Relaxed structures from a DFT study of these cases:
- an O vacancy with 2 N in place of 2 O beside it near the interface of amorphous SiO2 on amorphous InGaZnO4 (model 2)
- an O vacancy near the interface of amorphous SiO2 on amorphous InGaZnO4 (model 2)

They can include metastable forms and reference structures, such as a clean host or a free molecule. Learned potentials proposed many of the starting structures, and made any amorphous part.

A periodic cell (Ga20In20N2O147Si35Zn20, charge +2), relaxed in r2SCAN:
244
Lattice="11 0 0 0 11 0 0 0 26.7144" pbc="T T T"
Si 6.302 8.191 0.127
O 3.264 9.224 0.093
In 10.902 9.303 0.241
Zn 8.966 1.607 0.329
In 9.023 6.585 0.288
N 7.169 2.569 0.485
O 6.971 6.775 0.631
Zn 10.759 3.893 0.758
O 9.561 10.841 0.965
Ga 2.561 10.702 1.087
Zn 2.57 7.658 1.208
Zn 5.796 1.511 1.397
O 9.693 8.152 1.613
O 6.063 8.922 1.57
O 4.353 0.306 1.67
Zn 2.455 2.681 1.743
O 3.966 6.426 1.665
O 1.401 9.374 1.845
O 9.696 2.707 2.031
O 1.184 4.2 2.092
N 9.292 5.473 2.144
O 1.677 0.998 2.176
In 8.146 9.442 2.429
Zn 10.569 0.863 2.465
In 7.826 3.601 2.477
In 5.748 6.866 2.6
Zn 10.703 6.776 2.708
O 3.806 3.478 2.783
O 1.545 7.009 2.938
In 2.893 5.334 3.145
O 6.577 2.054 3.313
Ga 4.704 10.346 3.26
O 6.744 5.139 3.602
O 7.518 7.679 3.599
O 8.984 10.987 3.566
Ga 1.713 8.759 3.653
O 3.603 8.913 3.665
In 0.013 3.696 3.763
O 6.476 10.288 3.81
Ga 8.513 6.016 3.944
Zn 4.774 2.476 4.098
Zn 1.982 0.919 4.293
O 0.206 1.723 4.255
O 3.952 0.66 4.422
O 4.472 6.367 4.389
Ga 7.374 0.815 4.514
O 9.135 4.18 4.491
O 10.053 6.871 4.611
O 0.949 10.135 4.65
O 1.566 4.728 5.048
Zn 10.137 0.182 5.166
Zn 6.922 8.718 5.233
Ga 5.737 5.221 5.318
Ga 3.751 7.798 5.447
O 1.839 7.884 5.537
O 4.547 3.747 5.584
O 8.701 1.439 5.699
O 5.073 9.061 5.994
Ga 2.747 3.714 6.138
O 8.362 9.659 6.137
O 6.233 1.056 6.204
O 2.387 1.873 6.224
In 0.294 6.389 6.211
O 6.66 6.785 6.154
O 7.042 4.287 6.403
In 4.364 0.101 6.463
In 9.086 3.357 6.486
Ga 1.122 9.544 6.484
O 0.006 0.047 6.936
O 3.986 6.706 7.002
O 9.559 5.377 7.197
Zn 7.941 0.452 7.337
Zn 6.193 2.754 7.281
O 2.726 9.976 7.255
Ga 0.936 1.554 7.401
Ga 7.743 5.852 7.352
O 10.951 3.1 7.45
Zn 5.555 7.765 7.533
O 10.912 8.38 7.466
Ga 9.085 8.885 7.62
O 2.825 4.156 7.911
O 8.046 2.335 8.158
O 1.101 6.128 8.212
Ga 3.006 6.013 8.369
O 8.207 7.465 8.396
O 4.486 0.674 8.552
Zn 3.411 2.537 8.842
Zn 0.126 4.503 8.809
O 8.401 10.181 8.807
O 5.418 3.111 8.999
O 1.739 1.478 9.06
O 7.217 5.274 9.081
O 5.43 8.785 9.068
In 3.561 9.777 9.167
Ga 0.697 7.87 9.254
O 2.608 7.794 9.53
O 4.215 5.808 9.794
Ga 8.754 6.188 9.832
Ga 8.622 2.716 9.86
Ga 5.685 4.69 9.939
O 0.529 9.627 10.034
O 10.007 1.532 10.124
Zn 9.837 10.597 10.083
O 9.501 4.396 10.2
O 10.358 7.105 10.241
In 7.048 8.935 10.325
In 5.304 1.341 10.445
Ga 0.739 1.994 10.5
O 3.723 2.674 10.817
O 1.055 3.837 10.774
O 7.362 2.137 11.113
Ga 3.745 7.107 11.13
O 3.517 10.64 11.058
O 7.914 7.116 11.204
O 6.105 10.62 11.32
O 8.735 9.743 11.544
Ga 2.746 3.94 11.632
In 1.595 10.132 11.749
O 5.924 4.746 11.762
O 5.347 7.879 11.871
Zn 10.562 4.624 11.96
O 0.937 1.123 12.087
O 3.02 5.695 12.217
In 9.675 7.957 12.279
O 2.741 8.285 12.259
In 7.603 0.365 12.515
Zn 6.935 3.383 12.68
O 10.823 6.295 12.802
In 6.722 6.409 12.799
In 4.425 9.657 12.761
Zn 1.517 7.023 13.135
O 0.32 9.065 13.277
O 2.601 3.403 13.387
O 6.188 1.85 13.512
O 8.107 4.713 13.526
O 10.358 3.44 13.629
O 2.448 10.492 13.8
O 8.997 0.713 13.883
In 0.983 2.078 13.91
O 8.204 7.567 13.86
O 5.683 10.476 14.169
In 3.511 5.027 14.256
O 5.3 6.195 14.412
Si 1.145 9.84 14.483
Si 9.179 4.07 14.593
Si 5.642 0.983 14.783
O 0.183 0.054 15.015
O 2.185 6.46 15.002
O 4.167 1.471 15.245
Si 9.538 10.978 15.186
Si 8.175 8.099 15.391
O 8.983 9.486 15.377
O 8.304 3.019 15.466
O 4.023 8.196 15.618
O 1.688 2.469 15.742
O 9.843 5.015 15.746
Si 5.308 7.211 15.716
O 1.436 8.865 15.727
O 6.598 8.142 15.791
Si 2.511 7.703 16.008
O 6.615 1.144 16.081
O 3.947 3.929 16.148
Si 3.206 2.369 16.168
O 9.209 0.792 16.535
Si 7.997 1.858 16.546
O 8.839 7.214 16.549
O 5.117 6.188 16.959
Si 9.39 5.806 17.089
Si 4.664 4.716 17.439
O 2.488 7.357 17.567
O 3.217 1.898 17.702
O 5.917 3.889 17.961
O 8.256 5.043 17.961
O 7.971 2.418 18.062
O 10.595 6.109 18.118
O 0.794 0.718 18.362
Si 7.408 3.829 18.598
O 3.575 4.793 18.604
Si 2.066 1.678 18.81
Si 2.546 7.824 19.112
O 9.873 9.701 19.123
O 1.428 3.084 19.287
O 2.928 9.38 19.265
Si 10.862 10.971 19.471
Si 10.85 6.464 19.68
O 1.132 7.433 19.773
O 3.653 7.01 19.947
O 2.902 0.939 20.003
Si 3.74 5.416 20.099
O 7.375 3.886 20.227
O 9.926 1.042 20.282
O 9.664 7.343 20.371
Si 2.53 10.427 20.445
O 0.067 5.058 20.477
Si 9.284 8.912 20.456
Si 1.235 3.938 20.642
O 0.933 10.39 20.552
O 5.191 5.154 20.675
O 7.68 8.982 20.789
O 2.6 4.738 21.008
Si 6.323 4.301 21.397
Si 9.419 0.46 21.715
O 9.821 9.852 21.712
O 0.964 2.855 21.807
O 7.803 0.415 21.893
O 3.14 10.015 21.868
O 5.676 3.021 22.128
Si 7.266 9.881 22.095
O 5.683 9.849 22.259
O 6.889 5.259 22.568
O 10.066 1.332 22.899
Si 4.318 10.427 22.875
O 4.343 1.019 23.03
Si 0.317 2.321 23.165
Si 4.97 2.42 23.44
O 7.96 9.372 23.487
O 9.198 5.449 23.596
Si 7.633 5.538 23.95
O 3.776 3.384 24.043
O 10.882 3.589 24.032
O 1.319 1.516 24.157
O 0.689 6.099 24.219
O 4.087 9.837 24.352
Si 10.481 5.061 24.46
O 7.466 7.037 24.533
O 6.055 2.244 24.652
O 2.815 7.574 24.695
Si 8.166 8.492 24.788
O 7.183 4.543 25.167
Si 1.779 6.517 25.338
Si 3.794 8.661 25.391
O 9.624 8.206 25.479
Si 3.422 3.76 25.581
Si 1.186 1.547 25.772
O 2.566 5.117 25.751
O 5.115 7.842 25.826
Si 6.361 3.307 25.86
O 7.337 9.155 26.037
O 10.086 5.054 26.052
O 1.374 0.025 26.318
O 2.489 2.536 26.299
O 10.837 2.197 26.374
O 4.852 3.789 26.374
O 1.094 7.242 26.63

A periodic cell (Ga20In20N2O147Si35Zn20, charge +2), relaxed in r2SCAN:
244
Lattice="11 0 0 0 11 0 0 0 26.7144" pbc="T T T"
Si 6.433 8.205 0.023
In -0.001 9.247 0.121
O 3.381 9.184 0.074
In 8.875 6.329 0.216
Zn 9.024 1.538 0.32
N 7.225 2.514 0.474
O 6.854 6.702 0.562
Zn 10.754 3.863 0.747
O 9.644 10.775 0.974
Ga 2.622 10.653 1.085
Zn 2.579 7.628 1.158
Zn 5.858 1.453 1.394
O 9.701 7.972 1.355
O 6.192 8.992 1.425
O 4.383 0.283 1.692
Zn 2.45 2.633 1.728
O 3.966 6.424 1.66
O 1.47 9.309 1.812
O 9.739 2.637 2.036
N 9.404 5.211 1.967
O 1.185 4.134 2.096
O 1.717 0.94 2.198
In 8.247 9.418 2.248
Zn 10.623 0.792 2.475
In 7.865 3.58 2.495
In 5.773 6.855 2.522
Zn 10.615 6.677 2.627
O 3.81 3.463 2.729
O 1.484 6.948 2.921
In 2.885 5.314 3.12
O 6.589 2.024 3.304
Ga 4.709 10.329 3.285
O 7.584 7.679 3.399
O 6.739 5.099 3.497
O 8.992 10.928 3.517
Ga 1.759 8.672 3.635
O 3.652 8.867 3.711
In 10.979 3.666 3.769
O 6.479 10.261 3.793
Zn 4.75 2.418 4.035
O 0.189 1.675 4.244
Zn 1.969 0.866 4.316
Ga 8.348 6.075 4.28
O 4.503 6.327 4.383
O 3.952 0.618 4.454
Ga 7.393 0.773 4.489
O 9.099 4.198 4.521
O 10.059 6.808 4.532
O 0.965 10.043 4.62
O 1.539 4.703 5.037
Zn 7.013 8.716 5.095
Zn 10.093 0.08 5.168
Ga 5.74 5.115 5.217
O 4.514 3.693 5.499
Ga 3.855 7.75 5.49
O 1.925 7.805 5.57
O 8.704 1.429 5.665
O 7.091 6.612 5.689
O 5.225 8.985 6.027
O 8.451 9.661 6.03
Ga 2.74 3.686 6.106
O 6.257 1.008 6.225
O 2.349 1.864 6.202
In 0.316 6.359 6.165
O 6.956 4.243 6.438
In 4.419 0.039 6.477
In 9.073 3.331 6.494
Ga 1.138 9.501 6.452
O 0.038 0.01 6.915
O 4.258 6.695 7.056
O 9.546 5.393 7.23
O 2.764 9.911 7.212
Zn 7.967 0.445 7.319
Zn 6.189 2.685 7.329
Ga 7.715 5.82 7.297
Ga 0.918 1.541 7.386
O 10.946 3.101 7.447
O 10.867 8.338 7.399
Zn 5.741 7.891 7.643
Ga 9.022 8.837 7.56
O 2.891 4.182 7.86
O 7.794 7.561 8.142
O 8.072 2.316 8.157
O 1.15 6.123 8.17
Ga 3.085 6.038 8.33
O 4.449 0.688 8.545
Zn 3.394 2.555 8.823
Zn 0.128 4.521 8.79
O 8.405 10.142 8.765
O 1.726 1.466 9.046
O 5.436 3.089 9.041
O 7.208 5.267 9.054
Ga 0.676 7.841 9.189
O 5.34 8.863 9.188
In 3.47 9.825 9.187
O 2.594 7.79 9.5
O 4.22 5.819 9.813
Ga 8.621 2.683 9.865
Ga 5.671 4.678 9.946
Ga 8.682 6.101 9.865
O 10.162 7.199 10.003
O 0.537 9.59 10.032
Zn 9.843 10.566 10.025
O 10.009 1.504 10.119
O 9.478 4.372 10.224
In 6.983 8.971 10.397
In 5.235 1.343 10.473
Ga 0.737 2.001 10.486
O 1.036 3.855 10.743
O 3.678 2.709 10.81
O 7.362 2.149 11.128
Ga 3.747 7.144 11.124
O 3.49 10.702 11.078
O 7.869 7.118 11.186
O 6.078 10.665 11.398
O 8.712 9.77 11.527
Ga 2.723 3.988 11.621
O 5.932 4.766 11.762
In 1.569 10.154 11.765
O 5.341 7.91 11.917
Zn 10.555 4.619 11.964
O 0.916 1.147 12.087
O 3.012 5.737 12.22
In 9.644 7.987 12.233
O 2.74 8.334 12.242
In 7.626 0.427 12.514
O 10.837 6.36 12.634
Zn 6.927 3.404 12.688
In 6.698 6.428 12.824
In 4.405 9.707 12.792
Zn 1.504 7.07 13.12
O 0.299 9.084 13.295
O 2.554 3.453 13.377
O 6.193 1.872 13.532
O 8.094 4.749 13.529
O 10.348 3.487 13.636
O 8.2 7.599 13.846
O 2.416 10.524 13.818
O 9.017 0.793 13.881
In 0.963 2.102 13.906
O 5.622 10.513 14.243
In 3.466 5.057 14.27
O 5.274 6.194 14.439
Si 1.116 9.867 14.503
Si 9.165 4.115 14.599
Si 5.622 1.032 14.812
O 0.157 0.08 15.043
O 2.144 6.503 15
Si 9.51 0.041 15.194
O 4.148 1.564 15.239
O 8.902 9.567 15.343
Si 8.165 8.144 15.374
O 8.294 3.071 15.48
O 4.004 8.207 15.637
O 1.65 2.52 15.737
O 9.832 5.075 15.736
Si 5.288 7.219 15.736
O 6.593 8.129 15.794
O 1.42 8.902 15.752
Si 2.486 7.729 16.025
O 6.586 1.223 16.118
Si 3.165 2.418 16.177
O 3.882 3.988 16.201
O 9.176 0.845 16.55
O 8.901 7.307 16.527
Si 7.976 1.927 16.575
O 5.091 6.221 16.996
Si 9.375 5.872 17.074
Si 4.634 4.754 17.483
O 2.457 7.372 17.584
O 3.163 1.898 17.692
O 8.177 5.149 17.893
O 5.889 3.915 17.982
O 7.981 2.518 18.085
O 10.556 6.101 18.149
O 0.704 0.792 18.413
Si 7.389 3.931 18.597
O 3.599 4.831 18.694
Si 2.016 1.721 18.811
Si 2.49 7.85 19.13
O 9.871 9.713 19.153
O 1.43 3.157 19.26
O 2.828 9.418 19.272
Si 10.793 0.024 19.523
Si 10.81 6.463 19.709
O 1.08 7.447 19.789
O 2.86 0.979 19.993
O 3.598 7.063 19.99
O 7.381 4.088 20.222
Si 3.728 5.475 20.182
O 9.798 1.023 20.358
O 9.619 7.344 20.394
O 0.051 5.063 20.514
Si 9.261 8.922 20.469
Si 2.469 10.478 20.452
O 0.876 10.482 20.611
Si 1.231 3.949 20.652
O 7.649 9.034 20.721
O 5.167 5.281 20.828
O 2.581 4.759 21.059
Si 6.388 4.476 21.455
O 0.969 2.779 21.742
Si 9.384 0.429 21.822
O 9.783 9.818 21.768
O 3.092 10.079 21.867
O 7.783 0.337 22.106
Si 7.206 9.797 22.099
O 5.845 3.152 22.193
O 5.618 9.796 22.212
O 6.996 5.446 22.627
Si 4.304 10.479 22.831
O 4.464 1.073 22.878
O 10.082 1.359 22.947
Si 0.431 2.243 23.153
Si 5.067 2.444 23.407
O 7.78 9.028 23.412
O 9.353 5.023 23.467
O 3.841 3.363 24.008
Si 7.879 5.433 23.963
O 1.384 1.35 24.121
O 0.318 3.552 24.08
O 0.752 6.134 24.14
O 4.023 9.977 24.334
Si 10.669 4.963 24.396
O 6.113 2.207 24.644
O 2.956 7.577 24.644
Si 8.517 8.52 24.722
O 8.181 6.857 24.768
O 10.046 8.802 25.031
O 7.283 4.5 25.171
Si 1.874 6.537 25.248
Si 3.882 8.726 25.326
Si 3.477 3.752 25.541
O 5.33 8.045 25.589
Si 1.252 1.505 25.74
O 2.642 5.126 25.673
Si 6.421 3.261 25.854
O 10.212 5.007 25.965
O 7.702 8.98 26.07
O 1.47 0.008 26.332
O 2.53 2.535 26.251
O 4.913 3.778 26.336
O 10.892 2.147 26.357
O 1.181 7.248 26.534

A periodic cell (Ga20In20N2O147Si35Zn20, charge +2), relaxed in r2SCAN:
244
Lattice="11 0 0 0 11 0 0 0 26.7144" pbc="T T T"
In 0.055 9.176 0.063
O 3.429 9.159 0.127
Zn 9.121 1.443 0.293
In 8.738 6.346 0.261
N 7.292 2.305 0.443
Zn 10.791 3.799 0.699
O 6.857 7.295 0.727
O 9.79 10.721 1.003
O 6.615 9.87 1.145
Ga 2.628 10.634 1.128
Zn 2.647 7.63 1.203
Zn 6.117 0.906 1.271
O 9.741 7.961 1.323
O 4 6.355 1.641
Zn 2.482 2.623 1.725
O 4.335 0.234 1.766
O 1.45 9.298 1.812
O 9.781 2.586 2.001
N 9.153 5.32 2.047
O 1.182 4.154 2.067
O 1.721 0.943 2.22
In 8.39 9.374 2.313
Zn 10.67 0.775 2.469
In 7.87 3.409 2.46
Zn 10.696 6.619 2.5
In 5.762 6.742 2.553
O 3.763 3.454 2.817
O 1.519 6.94 2.892
In 2.866 5.3 3.137
O 6.606 1.915 3.294
Ga 4.654 10.344 3.383
O 7.504 7.657 3.459
O 6.725 5.06 3.571
Ga 1.688 8.682 3.628
O 8.996 10.909 3.56
In 0.017 3.622 3.728
O 3.587 8.857 3.681
Ga 8.497 5.924 3.835
O 6.424 10.193 3.871
Zn 4.824 2.433 4.021
Zn 1.979 0.888 4.345
O 0.191 1.649 4.257
O 9.12 4.079 4.429
O 4.456 6.316 4.375
O 3.934 0.659 4.504
Ga 7.369 0.697 4.525
O 10.062 6.758 4.451
O 0.936 10.071 4.633
O 1.548 4.68 5.032
Zn 10.117 0.095 5.175
Zn 6.923 8.658 5.161
Ga 5.726 5.173 5.29
Ga 3.747 7.749 5.44
O 1.824 7.824 5.518
O 4.561 3.678 5.571
O 8.691 1.363 5.701
O 5.06 9.015 6.002
Ga 2.755 3.678 6.11
In 0.272 6.349 6.133
O 6.658 6.759 6.097
O 8.372 9.597 6.085
O 6.239 1.007 6.24
O 2.33 1.858 6.221
In 9.059 3.31 6.439
O 7.037 4.258 6.381
In 4.386 0.043 6.509
Ga 1.121 9.499 6.472
O 0.007 0.006 6.932
O 3.991 6.67 7.003
O 9.554 5.353 7.118
Zn 6.161 2.74 7.264
Ga 7.74 5.83 7.308
O 2.715 9.935 7.259
Zn 7.918 0.436 7.352
Ga 0.901 1.533 7.407
O 10.896 8.347 7.438
O 10.894 3.061 7.455
Zn 5.562 7.74 7.523
Ga 9.071 8.858 7.592
O 2.816 4.131 7.883
O 8.02 2.327 8.144
O 1.081 6.111 8.178
O 8.192 7.432 8.349
Ga 2.983 5.984 8.355
O 4.454 0.653 8.574
Zn 3.383 2.527 8.841
Zn 0.064 4.513 8.754
O 8.387 10.151 8.785
O 5.394 3.099 8.991
O 7.189 5.266 9.048
O 1.71 1.473 9.064
O 5.415 8.774 9.06
Ga 0.673 7.848 9.232
In 3.533 9.75 9.184
O 2.582 7.774 9.528
Ga 8.601 2.717 9.839
O 4.178 5.789 9.797
Ga 8.71 6.193 9.815
Ga 5.662 4.685 9.922
O 0.514 9.611 10.028
O 9.98 1.527 10.12
Zn 9.826 10.587 10.056
O 9.478 4.402 10.17
O 10.32 7.105 10.216
In 7.01 8.951 10.342
In 5.274 1.337 10.457
Ga 0.709 2.004 10.499
O 3.702 2.68 10.814
O 1.036 3.84 10.78
O 7.342 2.148 11.101
Ga 3.719 7.107 11.13
O 3.5 10.637 11.067
O 7.882 7.129 11.189
O 6.089 10.631 11.348
O 8.717 9.76 11.533
Ga 2.729 3.951 11.631
O 5.912 4.76 11.745
In 1.569 10.138 11.75
Zn 10.547 4.642 11.934
O 5.318 7.89 11.879
O 0.914 1.13 12.085
O 2.998 5.704 12.224
In 9.652 7.972 12.261
O 2.717 8.296 12.258
In 7.612 0.399 12.505
Zn 6.916 3.399 12.671
O 10.801 6.314 12.779
In 6.698 6.421 12.799
In 4.398 9.67 12.789
Zn 1.49 7.041 13.136
O 0.294 9.079 13.286
O 2.597 3.412 13.387
O 6.187 1.862 13.511
O 8.087 4.737 13.51
O 10.341 3.47 13.616
O 8.184 7.593 13.849
O 2.422 10.506 13.806
O 9.002 0.773 13.872
In 0.959 2.1 13.9
O 5.628 10.507 14.214
In 3.485 5.044 14.266
O 5.285 6.197 14.428
Si 1.118 9.857 14.492
Si 9.164 4.106 14.58
Si 5.623 1.024 14.797
O 0.16 0.073 15.029
O 2.156 6.48 14.996
Si 9.512 0.03 15.185
O 4.155 1.558 15.244
O 8.918 9.551 15.347
Si 8.163 8.137 15.378
O 8.29 3.068 15.47
O 4.005 8.203 15.619
O 1.654 2.518 15.73
O 9.831 5.064 15.719
Si 5.293 7.221 15.727
O 1.419 8.884 15.737
O 6.591 8.14 15.8
Si 2.49 7.715 16.01
O 6.593 1.208 16.099
Si 3.169 2.424 16.17
O 3.886 3.994 16.204
O 9.182 0.842 16.536
O 8.89 7.288 16.527
Si 7.979 1.92 16.563
O 5.098 6.223 16.988
Si 9.388 5.857 17.063
Si 4.648 4.757 17.485
O 2.468 7.343 17.565
O 3.167 1.931 17.692
O 8.211 5.129 17.908
O 5.911 3.915 17.959
O 7.982 2.501 18.08
O 10.586 6.094 18.119
O 0.71 0.845 18.428
Si 7.401 3.918 18.596
O 3.648 4.836 18.725
Si 2.033 1.756 18.823
Si 2.499 7.856 19.099
O 9.902 9.747 19.122
O 2.821 9.432 19.186
O 1.462 3.186 19.303
Si 10.816 0.05 19.534
Si 10.822 6.478 19.678
O 1.09 7.465 19.766
O 2.897 0.992 19.975
O 3.616 7.093 19.974
O 7.371 4.08 20.223
Si 3.761 5.509 20.202
O 9.611 7.359 20.325
O 9.808 1.024 20.39
Si 9.27 8.94 20.417
Si 2.511 10.479 20.392
O 0.066 5.098 20.513
O 0.922 10.504 20.601
Si 1.251 3.994 20.683
O 7.655 9.088 20.663
O 5.194 5.332 20.883
O 2.602 4.808 21.079
Si 6.389 4.454 21.471
O 9.834 9.795 21.725
O 3.213 10.021 21.747
Si 9.422 0.396 21.849
O 0.973 2.852 21.797
O 5.809 3.111 22.142
Si 7.258 9.722 22.122
O 7.834 0.263 22.207
O 5.688 9.711 22.409
O 7.024 5.333 22.704
Si 4.309 10.428 22.835
O 4.497 1.019 22.87
O 10.137 1.316 22.971
Si 0.442 2.262 23.19
O 7.955 8.789 23.259
Si 5.099 2.394 23.391
O 9.419 5.16 23.531
O 3.893 3.303 24.043
Si 7.91 5.387 24.037
O 1.45 1.382 24.117
O 0.225 3.528 24.152
O 0.914 6.055 24.201
O 3.789 9.969 24.29
Si 10.72 5 24.479
O 6.189 2.16 24.59
Si 8.671 8.418 24.626
O 3.204 7.44 24.782
O 8.1 6.82 24.883
O 10.223 8.558 24.936
O 7.369 4.423 25.262
Si 2.024 6.462 25.32
Si 3.933 8.779 25.358
Si 3.564 3.667 25.589
O 5.519 8.531 25.55
Si 1.322 1.453 25.739
O 2.735 5.034 25.769
Si 6.499 3.126 25.869
O 7.967 9.169 25.877
O 10.233 5.075 26.043
O 10.958 2.079 26.348
O 2.605 2.458 26.289
O 1.538 10.953 26.314
O 5.009 3.673 26.363
O 1.293 7.214 26.558
Si 6.63 8.742 26.68

A periodic cell (Ga20In20N2O147Si35Zn20, charge +3, net moment 1 μB), relaxed in r2SCAN:
244
Lattice="11 0 0 0 11 0 0 0 26.7144" pbc="T T T"
Si 6.422 8.235 0.012
In 0.018 9.241 0.119
O 3.388 9.173 0.08
In 8.882 6.35 0.247
Zn 9.004 1.561 0.314
N 7.198 2.501 0.467
O 6.848 6.737 0.561
Zn 10.858 3.74 0.681
O 9.624 10.803 1.009
Ga 2.624 10.64 1.083
Zn 2.593 7.62 1.162
O 9.704 8.024 1.338
Zn 5.845 1.421 1.364
O 6.178 9.044 1.404
O 4.364 0.282 1.706
Zn 2.434 2.638 1.72
O 3.959 6.394 1.665
O 1.483 9.311 1.831
O 9.732 2.667 2.017
O 1.151 4.155 2.091
O 1.692 0.947 2.186
N 9.157 5.415 2.158
In 8.22 9.395 2.217
Zn 10.612 0.783 2.483
In 7.841 3.552 2.45
In 5.77 6.798 2.504
Zn 10.611 6.779 2.664
O 3.752 3.442 2.79
O 1.49 6.948 2.949
In 2.862 5.315 3.129
O 6.584 1.995 3.301
Ga 4.744 10.294 3.269
O 7.56 7.656 3.357
O 6.694 5.032 3.486
O 9.075 10.877 3.497
Ga 1.795 8.664 3.642
O 3.691 8.835 3.71
In 10.982 3.616 3.761
O 6.522 10.25 3.794
Zn 4.747 2.392 4.03
O 0.179 1.613 4.232
Ga 8.399 6.024 4.161
Zn 1.981 0.834 4.318
O 4.49 6.274 4.405
O 3.965 0.579 4.45
Ga 7.35 0.779 4.523
O 9.135 4.164 4.541
O 10.049 6.846 4.593
O 0.997 10.022 4.635
O 1.552 4.671 5.037
Zn 7.046 8.647 5.078
Ga 5.772 5.086 5.196
Zn 10.07 10.995 5.207
Ga 3.883 7.712 5.495
O 4.575 3.622 5.562
O 7.125 6.573 5.635
O 1.962 7.793 5.598
O 8.697 1.389 5.672
O 5.253 8.961 6.019
O 8.494 9.646 5.978
Ga 2.764 3.666 6.087
O 6.245 0.989 6.23
O 2.342 1.85 6.194
In 0.324 6.354 6.154
O 6.984 4.228 6.437
In 9.053 3.311 6.494
Ga 1.168 9.472 6.456
In 4.428 10.989 6.465
O 0.051 10.985 6.914
O 4.284 6.689 7.085
O 2.774 9.925 7.239
Zn 7.944 0.447 7.339
Zn 6.112 2.703 7.259
O 9.563 5.365 7.286
Ga 7.739 5.83 7.259
Ga 0.915 1.525 7.378
O 10.887 8.331 7.408
O 10.903 3.052 7.472
Ga 9.044 8.836 7.534
Zn 5.764 7.891 7.65
O 2.917 4.151 7.849
O 7.796 7.569 8.092
O 7.972 2.319 8.175
O 1.17 6.11 8.162
Ga 3.091 6.013 8.322
O 4.461 0.726 8.547
Zn 0.067 4.542 8.746
O 8.419 10.14 8.731
Zn 3.396 2.505 8.776
O 1.729 1.47 9.046
O 5.438 3.119 9.04
O 7.19 5.292 9.033
Ga 0.681 7.834 9.191
O 5.36 8.915 9.166
In 3.47 9.825 9.204
O 2.599 7.798 9.517
O 4.187 5.798 9.835
Ga 8.587 2.67 9.874
Ga 8.683 6.085 9.857
Ga 5.683 4.729 9.968
O 10.162 7.181 9.985
O 0.537 9.586 10.034
Zn 9.834 10.549 10.018
O 9.984 1.496 10.084
O 9.452 4.35 10.237
In 6.965 8.94 10.431
In 5.253 1.283 10.494
Ga 0.699 2.019 10.458
O 3.788 2.806 10.735
O 1.041 3.86 10.722
O 7.322 2.117 11.123
Ga 3.731 7.157 11.133
O 3.507 10.741 11.081
O 7.871 7.101 11.18
O 6.077 10.626 11.441
O 8.706 9.761 11.517
Ga 2.721 4.037 11.571
O 5.947 4.764 11.773
In 1.57 10.169 11.758
O 5.342 7.904 11.905
Zn 10.546 4.623 11.965
O 0.917 1.163 12.051
O 2.995 5.756 12.227
In 9.652 7.988 12.226
O 2.748 8.36 12.254
In 7.616 0.4 12.555
O 10.855 6.369 12.61
Zn 6.936 3.396 12.704
In 6.715 6.421 12.839
In 4.4 9.702 12.828
Zn 1.507 7.085 13.143
O 2.639 3.402 13.298
O 0.303 9.101 13.282
O 6.184 1.871 13.535
O 8.122 4.739 13.512
O 10.381 3.496 13.634
O 8.216 7.599 13.834
O 2.41 10.559 13.806
O 9.038 0.804 13.87
In 0.994 2.098 13.878
In 3.471 5.031 14.266
O 5.635 10.52 14.256
O 5.279 6.181 14.429
Si 1.119 9.88 14.496
Si 9.19 4.116 14.6
Si 5.623 1.041 14.83
O 0.169 0.095 15.044
O 2.156 6.488 14.994
Si 9.52 0.053 15.194
O 4.146 1.562 15.255
O 8.909 9.577 15.318
Si 8.176 8.151 15.365
O 8.314 3.071 15.472
O 4.01 8.205 15.599
O 1.68 2.609 15.681
O 9.841 5.087 15.732
Si 5.295 7.219 15.721
O 1.431 8.895 15.723
O 6.599 8.132 15.761
Si 2.498 7.725 16.012
O 6.593 1.243 16.125
Si 3.174 2.443 16.18
O 3.909 4 16.2
O 9.178 0.848 16.549
O 8.907 7.317 16.519
Si 7.988 1.94 16.582
O 5.104 6.237 16.99
Si 9.384 5.884 17.075
Si 4.651 4.772 17.49
O 2.475 7.388 17.572
O 3.125 1.921 17.686
O 8.188 5.161 17.894
O 5.904 3.929 17.985
O 7.997 2.535 18.088
O 10.565 6.12 18.145
O 0.681 0.832 18.419
Si 7.401 3.947 18.607
O 3.612 4.85 18.695
Si 1.995 1.751 18.825
Si 2.496 7.877 19.118
O 2.827 9.446 19.25
O 9.854 9.747 19.152
O 1.424 3.19 19.279
Si 10.778 0.052 19.53
Si 10.814 6.495 19.705
O 1.083 7.48 19.771
O 2.849 1.004 19.993
O 3.603 7.091 19.98
O 7.384 4.102 20.232
Si 3.737 5.505 20.182
O 9.79 1.05 20.374
O 9.619 7.373 20.384
Si 2.464 10.496 20.439
O 0.056 5.105 20.524
Si 9.254 8.949 20.468
O 0.872 10.5 20.601
Si 1.232 3.99 20.667
O 7.642 9.056 20.725
O 5.18 5.32 20.826
O 2.591 4.791 21.063
Si 6.385 4.495 21.46
Si 9.377 0.449 21.835
O 0.961 2.835 21.77
O 9.781 9.839 21.77
O 3.094 10.084 21.847
O 7.777 0.347 22.132
Si 7.203 9.806 22.111
O 5.814 3.175 22.186
O 5.617 9.799 22.241
O 6.999 5.45 22.645
Si 4.291 10.482 22.83
O 4.452 1.077 22.882
O 10.076 1.383 22.959
Si 0.428 2.26 23.164
Si 5.048 2.454 23.398
O 7.788 9.017 23.41
O 9.332 4.966 23.534
O 3.817 3.362 24.014
Si 7.864 5.435 23.991
O 1.393 1.333 24.098
O 0.329 3.54 24.143
O 0.706 6.128 24.195
O 3.978 9.976 24.327
Si 10.647 4.938 24.46
O 6.1 2.225 24.634
O 2.941 7.558 24.663
Si 8.525 8.529 24.725
O 8.209 6.86 24.788
O 10.051 8.836 25.037
O 7.239 4.528 25.207
Si 1.855 6.528 25.273
Si 3.869 8.722 25.319
Si 3.448 3.738 25.545
O 5.33 8.064 25.57
Si 1.248 1.458 25.712
O 2.612 5.11 25.699
Si 6.389 3.267 25.854
O 10.194 4.976 26.044
O 7.704 8.999 26.069
O 10.866 2.059 26.318
O 2.497 2.516 26.256
O 1.475 10.969 26.322
O 4.877 3.752 26.355
O 1.173 7.247 26.562
